Relaxed structures: Ba4BiAsO8

A uniaxial stress strained Ba4BiAsO8 along [100]. Positive strain is tensile. Indices refer to the conventional cell of the ordered crystal (Cmmm). On the tetragonal axes of the simpler crystal in which As and Bi aren't told apart, [100] is of the type <110>. The atoms and the rest of the lattice relaxed, so that the only stress is the imposed one.

Ba4BiAsO8 (Cmmm), relaxed in HSE06 (our DFT code):
{"group": "Cmmm", "cell": {"a": 5.844, "b": 13.472, "c": 5.915}, "sites": [["As", "2c", 0, 0.5, 0.5], ["Ba", "4i", 0, 0.3565, 0], ["Ba", "4j", 0, 0.1463, 0.5], ["Bi", "2a", 0, 0, 0], ["O", "4i", 0, 0.1709, 0], ["O", "4j", 0, 0.3599, 0.5], ["O", "8o", 0.2264, 0.5, 0.281]]}

Ba4BiAsO8 (Cmmm), relaxed in r2SCAN+D3(BJ)+SOC (our DFT code):
{"group": "Cmmm", "cell": {"a": 5.841, "b": 13.441, "c": 5.909}, "sites": [["As", "2c", 0, 0.5, 0.5], ["Ba", "4i", 0, 0.3569, 0], ["Ba", "4j", 0, 0.1479, 0.5], ["Bi", "2a", 0, 0, 0], ["O", "4i", 0, 0.1716, 0], ["O", "4j", 0, 0.3581, 0.5], ["O", "8o", 0.2266, 0.5, 0.281]]}

Ba4BiAsO8 (Cmmm), relaxed in r2SCAN-L (VASP):
{"group": "Cmmm", "cell": {"a": 5.873, "b": 13.476, "c": 5.936}, "sites": [["As", "2c", 0, 0.5, 0.5], ["Ba", "4i", 0, 0.3566, 0], ["Ba", "4j", 0, 0.1478, 0.5], ["Bi", "2a", 0, 0, 0], ["O", "4i", 0, 0.1716, 0], ["O", "4j", 0, 0.3569, 0.5], ["O", "8o", 0.2275, 0.5, 0.28]]}

Ba4BiAsO8 (Cmmm), relaxed in HISS+SOC (our DFT code):
{"group": "Cmmm", "cell": {"a": 5.813, "b": 13.448, "c": 5.881}, "sites": [["As", "2c", 0, 0.5, 0.5], ["Ba", "4i", 0, 0.3568, 0], ["Ba", "4j", 0, 0.1466, 0.5], ["Bi", "2a", 0, 0, 0], ["O", "4i", 0, 0.1705, 0], ["O", "4j", 0, 0.3607, 0.5], ["O", "8o", 0.2253, 0.5, 0.2817]]}

Ba4BiAsO8 (Cmmm), -1.5% uniaxial strain along [100], relaxed in HSE06 (our DFT code):
{"group": "Cmmm", "cell": {"a": 5.755, "b": 13.53, "c": 5.946}, "sites": [["As", "2c", 0, 0.5, 0.5], ["Ba", "4i", 0, 0.3558, 0], ["Ba", "4j", 0, 0.146, 0.5], ["Bi", "2a", 0, 0, 0], ["O", "4i", 0, 0.1708, 0], ["O", "4j", 0, 0.3602, 0.5], ["O", "8o", 0.2281, 0.5, 0.2822]]}

Ba4BiAsO8 (Cmmm), -1.5% uniaxial strain along [100], relaxed in PBEsol (our DFT code):
{"group": "Cmmm", "cell": {"a": 5.748, "b": 13.395, "c": 5.942}, "sites": [["As", "2c", 0, 0.5, 0.5], ["Ba", "4i", 0, 0.3564, 0], ["Ba", "4j", 0, 0.1474, 0.5], ["Bi", "2a", 0, 0, 0], ["O", "4i", 0, 0.1723, 0], ["O", "4j", 0, 0.3568, 0.5], ["O", "8o", 0.2299, 0.5, 0.2813]]}

Ba4BiAsO8 (Cmmm), -1.5% uniaxial strain along [100], relaxed in r2SCAN (our DFT code):
{"group": "Cmmm", "cell": {"a": 5.77, "b": 13.556, "c": 5.955}, "sites": [["As", "2c", 0, 0.5, 0.5], ["Ba", "4i", 0, 0.356, 0], ["Ba", "4j", 0, 0.1471, 0.5], ["Bi", "2a", 0, 0, 0], ["O", "4i", 0, 0.171, 0], ["O", "4j", 0, 0.3591, 0.5], ["O", "8o", 0.2284, 0.5, 0.282]]}

Ba4BiAsO8 (Cmmm), -1.5% uniaxial strain along [100], relaxed in r2SCAN+D3(BJ)+SOC (our DFT code):
{"group": "Cmmm", "cell": {"a": 5.753, "b": 13.492, "c": 5.939}, "sites": [["As", "2c", 0, 0.5, 0.5], ["Ba", "4i", 0, 0.3563, 0], ["Ba", "4j", 0, 0.1477, 0.5], ["Bi", "2a", 0, 0, 0], ["O", "4i", 0, 0.1716, 0], ["O", "4j", 0, 0.3583, 0.5], ["O", "8o", 0.2283, 0.5, 0.2822]]}

Ba4BiAsO8 (Cmmm), -1.5% uniaxial strain along [100], relaxed in r2SCAN-L (VASP):
{"group": "Cmmm", "cell": {"a": 5.785, "b": 13.528, "c": 5.968}, "sites": [["As", "2c", 0, 0.5, 0.5], ["Ba", "4i", 0, 0.356, 0], ["Ba", "4j", 0, 0.1475, 0.5], ["Bi", "2a", 0, 0, 0], ["O", "4i", 0, 0.1715, 0], ["O", "4j", 0, 0.3571, 0.5], ["O", "8o", 0.2291, 0.5, 0.2812]]}

Ba4BiAsO8 (Cmmm), -1.5% uniaxial strain along [100], relaxed in HISS+SOC (our DFT code):
{"group": "Cmmm", "cell": {"a": 5.727, "b": 13.504, "c": 5.911}, "sites": [["As", "2c", 0, 0.5, 0.5], ["Ba", "4i", 0, 0.3561, 0], ["Ba", "4j", 0, 0.1463, 0.5], ["Bi", "2a", 0, 0, 0], ["O", "4i", 0, 0.1705, 0], ["O", "4j", 0, 0.361, 0.5], ["O", "8o", 0.227, 0.5, 0.2828]]}

Ba4BiAsO8 (Cmmm), -0.75% uniaxial strain along [100], relaxed in HSE06 (our DFT code):
{"group": "Cmmm", "cell": {"a": 5.799, "b": 13.501, "c": 5.93}, "sites": [["As", "2c", 0, 0.5, 0.5], ["Ba", "4i", 0, 0.3561, 0], ["Ba", "4j", 0, 0.1462, 0.5], ["Bi", "2a", 0, 0, 0], ["O", "4i", 0, 0.1708, 0], ["O", "4j", 0, 0.36, 0.5], ["O", "8o", 0.2272, 0.5, 0.2816]]}

Ba4BiAsO8 (Cmmm), -0.75% uniaxial strain along [100], relaxed in PBEsol (our DFT code):
{"group": "Cmmm", "cell": {"a": 5.791, "b": 13.37, "c": 5.925}, "sites": [["As", "2c", 0, 0.5, 0.5], ["Ba", "4i", 0, 0.3567, 0], ["Ba", "4j", 0, 0.1476, 0.5], ["Bi", "2a", 0, 0, 0], ["O", "4i", 0, 0.1723, 0], ["O", "4j", 0, 0.3567, 0.5], ["O", "8o", 0.2291, 0.5, 0.2807]]}

Ba4BiAsO8 (Cmmm), -0.75% uniaxial strain along [100], relaxed in r2SCAN (our DFT code):
{"group": "Cmmm", "cell": {"a": 5.814, "b": 13.528, "c": 5.94}, "sites": [["As", "2c", 0, 0.5, 0.5], ["Ba", "4i", 0, 0.3564, 0], ["Ba", "4j", 0, 0.1472, 0.5], ["Bi", "2a", 0, 0, 0], ["O", "4i", 0, 0.171, 0], ["O", "4j", 0, 0.3589, 0.5], ["O", "8o", 0.2275, 0.5, 0.2814]]}

Ba4BiAsO8 (Cmmm), -0.75% uniaxial strain along [100], relaxed in r2SCAN+D3(BJ)+SOC (our DFT code):
{"group": "Cmmm", "cell": {"a": 5.797, "b": 13.466, "c": 5.924}, "sites": [["As", "2c", 0, 0.5, 0.5], ["Ba", "4i", 0, 0.3566, 0], ["Ba", "4j", 0, 0.1478, 0.5], ["Bi", "2a", 0, 0, 0], ["O", "4i", 0, 0.1716, 0], ["O", "4j", 0, 0.3582, 0.5], ["O", "8o", 0.2275, 0.5, 0.2816]]}

Ba4BiAsO8 (Cmmm), -0.75% uniaxial strain along [100], relaxed in r2SCAN-L (VASP):
{"group": "Cmmm", "cell": {"a": 5.829, "b": 13.502, "c": 5.952}, "sites": [["As", "2c", 0, 0.5, 0.5], ["Ba", "4i", 0, 0.3563, 0], ["Ba", "4j", 0, 0.1477, 0.5], ["Bi", "2a", 0, 0, 0], ["O", "4i", 0, 0.1716, 0], ["O", "4j", 0, 0.357, 0.5], ["O", "8o", 0.2283, 0.5, 0.2806]]}

Ba4BiAsO8 (Cmmm), -0.75% uniaxial strain along [100], relaxed in HISS+SOC (our DFT code):
{"group": "Cmmm", "cell": {"a": 5.771, "b": 13.475, "c": 5.896}, "sites": [["As", "2c", 0, 0.5, 0.5], ["Ba", "4i", 0, 0.3565, 0], ["Ba", "4j", 0, 0.1465, 0.5], ["Bi", "2a", 0, 0, 0], ["O", "4i", 0, 0.1705, 0], ["O", "4j", 0, 0.3609, 0.5], ["O", "8o", 0.2261, 0.5, 0.2822]]}

Ba4BiAsO8 (Cmmm), +0.75% uniaxial strain along [100], relaxed in HSE06 (our DFT code):
{"group": "Cmmm", "cell": {"a": 5.887, "b": 13.446, "c": 5.9}, "sites": [["As", "2c", 0, 0.5, 0.5], ["Ba", "4i", 0, 0.3568, 0], ["Ba", "4j", 0, 0.1465, 0.5], ["Bi", "2a", 0, 0, 0], ["O", "4i", 0, 0.1709, 0], ["O", "4j", 0, 0.3597, 0.5], ["O", "8o", 0.2257, 0.5, 0.2805]]}

Ba4BiAsO8 (Cmmm), +0.75% uniaxial strain along [100], relaxed in PBEsol (our DFT code):
{"group": "Cmmm", "cell": {"a": 5.879, "b": 13.322, "c": 5.893}, "sites": [["As", "2c", 0, 0.5, 0.5], ["Ba", "4i", 0, 0.3574, 0], ["Ba", "4j", 0, 0.1478, 0.5], ["Bi", "2a", 0, 0, 0], ["O", "4i", 0, 0.1724, 0], ["O", "4j", 0, 0.3564, 0.5], ["O", "8o", 0.2275, 0.5, 0.2795]]}

Ba4BiAsO8 (Cmmm), +0.75% uniaxial strain along [100], relaxed in r2SCAN (our DFT code):
{"group": "Cmmm", "cell": {"a": 5.901, "b": 13.476, "c": 5.911}, "sites": [["As", "2c", 0, 0.5, 0.5], ["Ba", "4i", 0, 0.357, 0], ["Ba", "4j", 0, 0.1475, 0.5], ["Bi", "2a", 0, 0, 0], ["O", "4i", 0, 0.1711, 0], ["O", "4j", 0, 0.3587, 0.5], ["O", "8o", 0.226, 0.5, 0.2802]]}

Ba4BiAsO8 (Cmmm), +0.75% uniaxial strain along [100], relaxed in r2SCAN+D3(BJ)+SOC (our DFT code):
{"group": "Cmmm", "cell": {"a": 5.885, "b": 13.417, "c": 5.894}, "sites": [["As", "2c", 0, 0.5, 0.5], ["Ba", "4i", 0, 0.3572, 0], ["Ba", "4j", 0, 0.148, 0.5], ["Bi", "2a", 0, 0, 0], ["O", "4i", 0, 0.1716, 0], ["O", "4j", 0, 0.358, 0.5], ["O", "8o", 0.2259, 0.5, 0.2805]]}

Ba4BiAsO8 (Cmmm), +0.75% uniaxial strain along [100], relaxed in r2SCAN-L (VASP):
{"group": "Cmmm", "cell": {"a": 5.917, "b": 13.451, "c": 5.922}, "sites": [["As", "2c", 0, 0.5, 0.5], ["Ba", "4i", 0, 0.357, 0], ["Ba", "4j", 0, 0.1479, 0.5], ["Bi", "2a", 0, 0, 0], ["O", "4i", 0, 0.1717, 0], ["O", "4j", 0, 0.3567, 0.5], ["O", "8o", 0.2268, 0.5, 0.2795]]}

Ba4BiAsO8 (Cmmm), +0.75% uniaxial strain along [100], relaxed in HISS+SOC (our DFT code):
{"group": "Cmmm", "cell": {"a": 5.858, "b": 13.421, "c": 5.866}, "sites": [["As", "2c", 0, 0.5, 0.5], ["Ba", "4i", 0, 0.3571, 0], ["Ba", "4j", 0, 0.1468, 0.5], ["Bi", "2a", 0, 0, 0], ["O", "4i", 0, 0.1706, 0], ["O", "4j", 0, 0.3606, 0.5], ["O", "8o", 0.2245, 0.5, 0.2811]]}

Ba4BiAsO8 (Cmmm), +1.5% uniaxial strain along [100], relaxed in HSE06 (our DFT code):
{"group": "Cmmm", "cell": {"a": 5.93, "b": 13.42, "c": 5.886}, "sites": [["As", "2c", 0, 0.5, 0.5], ["Ba", "4i", 0, 0.3572, 0], ["Ba", "4j", 0, 0.1467, 0.5], ["Bi", "2a", 0, 0, 0], ["O", "4i", 0, 0.1709, 0], ["O", "4j", 0, 0.3596, 0.5], ["O", "8o", 0.2249, 0.5, 0.28]]}

Ba4BiAsO8 (Cmmm), +1.5% uniaxial strain along [100], relaxed in PBEsol (our DFT code):
{"group": "Cmmm", "cell": {"a": 5.923, "b": 13.298, "c": 5.877}, "sites": [["As", "2c", 0, 0.5, 0.5], ["Ba", "4i", 0, 0.3577, 0], ["Ba", "4j", 0, 0.1479, 0.5], ["Bi", "2a", 0, 0, 0], ["O", "4i", 0, 0.1724, 0], ["O", "4j", 0, 0.3563, 0.5], ["O", "8o", 0.2267, 0.5, 0.2789]]}

Ba4BiAsO8 (Cmmm), +1.5% uniaxial strain along [100], relaxed in r2SCAN (our DFT code):
{"group": "Cmmm", "cell": {"a": 5.945, "b": 13.451, "c": 5.897}, "sites": [["As", "2c", 0, 0.5, 0.5], ["Ba", "4i", 0, 0.3573, 0], ["Ba", "4j", 0, 0.1476, 0.5], ["Bi", "2a", 0, 0, 0], ["O", "4i", 0, 0.1712, 0], ["O", "4j", 0, 0.3586, 0.5], ["O", "8o", 0.2252, 0.5, 0.2797]]}

Ba4BiAsO8 (Cmmm), +1.5% uniaxial strain along [100], relaxed in r2SCAN+D3(BJ)+SOC (our DFT code):
{"group": "Cmmm", "cell": {"a": 5.929, "b": 13.394, "c": 5.88}, "sites": [["As", "2c", 0, 0.5, 0.5], ["Ba", "4i", 0, 0.3575, 0], ["Ba", "4j", 0, 0.1481, 0.5], ["Bi", "2a", 0, 0, 0], ["O", "4i", 0, 0.1717, 0], ["O", "4j", 0, 0.3579, 0.5], ["O", "8o", 0.2251, 0.5, 0.2799]]}

Ba4BiAsO8 (Cmmm), +1.5% uniaxial strain along [100], relaxed in r2SCAN-L (VASP):
{"group": "Cmmm", "cell": {"a": 5.961, "b": 13.428, "c": 5.907}, "sites": [["As", "2c", 0, 0.5, 0.5], ["Ba", "4i", 0, 0.3573, 0], ["Ba", "4j", 0, 0.148, 0.5], ["Bi", "2a", 0, 0, 0], ["O", "4i", 0, 0.1717, 0], ["O", "4j", 0, 0.3566, 0.5], ["O", "8o", 0.226, 0.5, 0.2789]]}

Ba4BiAsO8 (Cmmm), +1.5% uniaxial strain along [100], relaxed in HISS+SOC (our DFT code):
{"group": "Cmmm", "cell": {"a": 5.901, "b": 13.394, "c": 5.852}, "sites": [["As", "2c", 0, 0.5, 0.5], ["Ba", "4i", 0, 0.3574, 0], ["Ba", "4j", 0, 0.147, 0.5], ["Bi", "2a", 0, 0, 0], ["O", "4i", 0, 0.1706, 0], ["O", "4j", 0, 0.3604, 0.5], ["O", "8o", 0.2237, 0.5, 0.2806]]}

Ba4BiAsO8 (Cmmm), +1.5% uniaxial strain along [100], other dimensions held, relaxed in HSE06 (our DFT code):
{"group": "Cmmm", "cell": {"a": 5.93, "b": 13.474, "c": 5.915}, "sites": [["As", "2c", 0, 0.5, 0.5], ["Ba", "4i", 0, 0.357, 0], ["Ba", "4j", 0, 0.1459, 0.5], ["Bi", "2a", 0, 0, 0], ["O", "4i", 0, 0.1707, 0], ["O", "4j", 0, 0.3602, 0.5], ["O", "8o", 0.2252, 0.5, 0.2803]]}

Ba4BiAsO8 (Cmmm), +1.5% uniaxial strain along [100], other dimensions held, relaxed in PBEsol (our DFT code):
{"group": "Cmmm", "cell": {"a": 5.923, "b": 13.345, "c": 5.909}, "sites": [["As", "2c", 0, 0.5, 0.5], ["Ba", "4i", 0, 0.3576, 0], ["Ba", "4j", 0, 0.1473, 0.5], ["Bi", "2a", 0, 0, 0], ["O", "4i", 0, 0.1722, 0], ["O", "4j", 0, 0.3569, 0.5], ["O", "8o", 0.2271, 0.5, 0.2793]]}

Ba4BiAsO8 (Cmmm), +1.5% uniaxial strain along [100], other dimensions held, relaxed in r2SCAN (our DFT code):
{"group": "Cmmm", "cell": {"a": 5.945, "b": 13.503, "c": 5.925}, "sites": [["As", "2c", 0, 0.5, 0.5], ["Ba", "4i", 0, 0.3572, 0], ["Ba", "4j", 0, 0.1469, 0.5], ["Bi", "2a", 0, 0, 0], ["O", "4i", 0, 0.1709, 0], ["O", "4j", 0, 0.3592, 0.5], ["O", "8o", 0.2255, 0.5, 0.28]]}

Ba4BiAsO8 (Cmmm), +1.5% uniaxial strain along [100], other dimensions held, relaxed in r2SCAN+D3(BJ)+SOC (our DFT code):
{"group": "Cmmm", "cell": {"a": 5.929, "b": 13.441, "c": 5.909}, "sites": [["As", "2c", 0, 0.5, 0.5], ["Ba", "4i", 0, 0.3575, 0], ["Ba", "4j", 0, 0.1475, 0.5], ["Bi", "2a", 0, 0, 0], ["O", "4i", 0, 0.1715, 0], ["O", "4j", 0, 0.3584, 0.5], ["O", "8o", 0.2253, 0.5, 0.2802]]}

Ba4BiAsO8 (Cmmm), +1.5% uniaxial strain along [100], other dimensions held, relaxed in r2SCAN-L (VASP):
{"group": "Cmmm", "cell": {"a": 5.961, "b": 13.476, "c": 5.936}, "sites": [["As", "2c", 0, 0.5, 0.5], ["Ba", "4i", 0, 0.3572, 0], ["Ba", "4j", 0, 0.1474, 0.5], ["Bi", "2a", 0, 0, 0], ["O", "4i", 0, 0.1715, 0], ["O", "4j", 0, 0.3572, 0.5], ["O", "8o", 0.2263, 0.5, 0.2793]]}

Ba4BiAsO8 (Cmmm), +1.5% uniaxial strain along [100], other dimensions held, relaxed in HISS+SOC (our DFT code):
{"group": "Cmmm", "cell": {"a": 5.901, "b": 13.448, "c": 5.881}, "sites": [["As", "2c", 0, 0.5, 0.5], ["Ba", "4i", 0, 0.3573, 0], ["Ba", "4j", 0, 0.1462, 0.5], ["Bi", "2a", 0, 0, 0], ["O", "4i", 0, 0.1703, 0], ["O", "4j", 0, 0.3611, 0.5], ["O", "8o", 0.224, 0.5, 0.281]]}
